Relaxed surfaces of Lu2Sn2O7 (Fd-3m)

Miller indices refer to the conventional cell with roughly a = 10.3 Å. A slab's termination, or an adsorbate's site, needn't be the most stable one. Unless it was free, the lattice is the bulk crystal's, which may come from another functional.

A (110) slab (12 Lu, 42 O and 12 Sn atoms), relaxed in r2SCAN:
66
Lattice="7.2835 0 0 0 10.3004 0 0 0 26.1652" pbc="T T F"
Sn 1.716 2.684 7.407
O 4.948 9.875 7.747
O 0.191 1.392 7.902
Lu 5.411 2.031 7.92
O 3.308 1.531 7.952
O 6.05 9.077 8.291
O 5.481 3.713 9.209
O 1.764 3.542 9.289
O 1.817 9.405 9.319
Sn 3.621 10.283 9.334
Sn 0.005 10.259 9.415
O 5.488 6.449 9.466
O 1.854 6.286 9.599
O 5.452 1.008 9.732
Lu 0.002 5.22 9.704
Lu 3.707 5.223 9.711
O 3.913 8.904 10.776
O 0.3 1.236 11.009
O 3.297 1.158 11
O 7.104 8.966 11.008
Sn 1.835 2.548 11.15
Sn 5.494 7.706 11.129
Lu 1.877 7.797 11.117
Lu 5.533 2.554 11.27
O 3.46 3.818 11.43
O 0.227 3.833 11.46
O 3.922 6.446 11.563
O 7.059 6.449 11.551
Lu 3.577 0.088 13.058
O 5.474 1.291 13.058
O 1.911 1.845 13.058
O 5.484 4.22 13.058
Sn 0.024 5.13 13.058
Sn 3.658 5.105 13.058
O 1.847 5.917 13.058
O 5.425 8.648 13.058
O 1.872 9.025 13.058
Lu 7.228 10.16 13.058
O 3.922 6.446 14.553
O 7.059 6.449 14.564
O 0.227 3.833 14.656
O 3.46 3.818 14.686
Lu 5.533 2.554 14.846
Sn 1.835 2.548 14.966
Sn 5.494 7.706 14.986
Lu 1.877 7.797 14.999
O 0.3 1.236 15.106
O 3.297 1.158 15.115
O 7.104 8.966 15.107
O 3.913 8.904 15.34
O 5.452 1.008 16.384
Lu 0.002 5.22 16.411
Lu 3.707 5.223 16.405
O 1.854 6.286 16.516
O 5.488 6.449 16.65
Sn 0.005 10.259 16.7
O 1.764 3.542 16.827
O 1.817 9.405 16.797
Sn 3.621 10.283 16.781
O 5.481 3.713 16.907
O 6.05 9.077 17.824
O 0.191 1.392 18.214
O 3.308 1.531 18.163
Lu 5.411 2.031 18.195
O 4.948 9.875 18.369
Sn 1.716 2.684 18.708
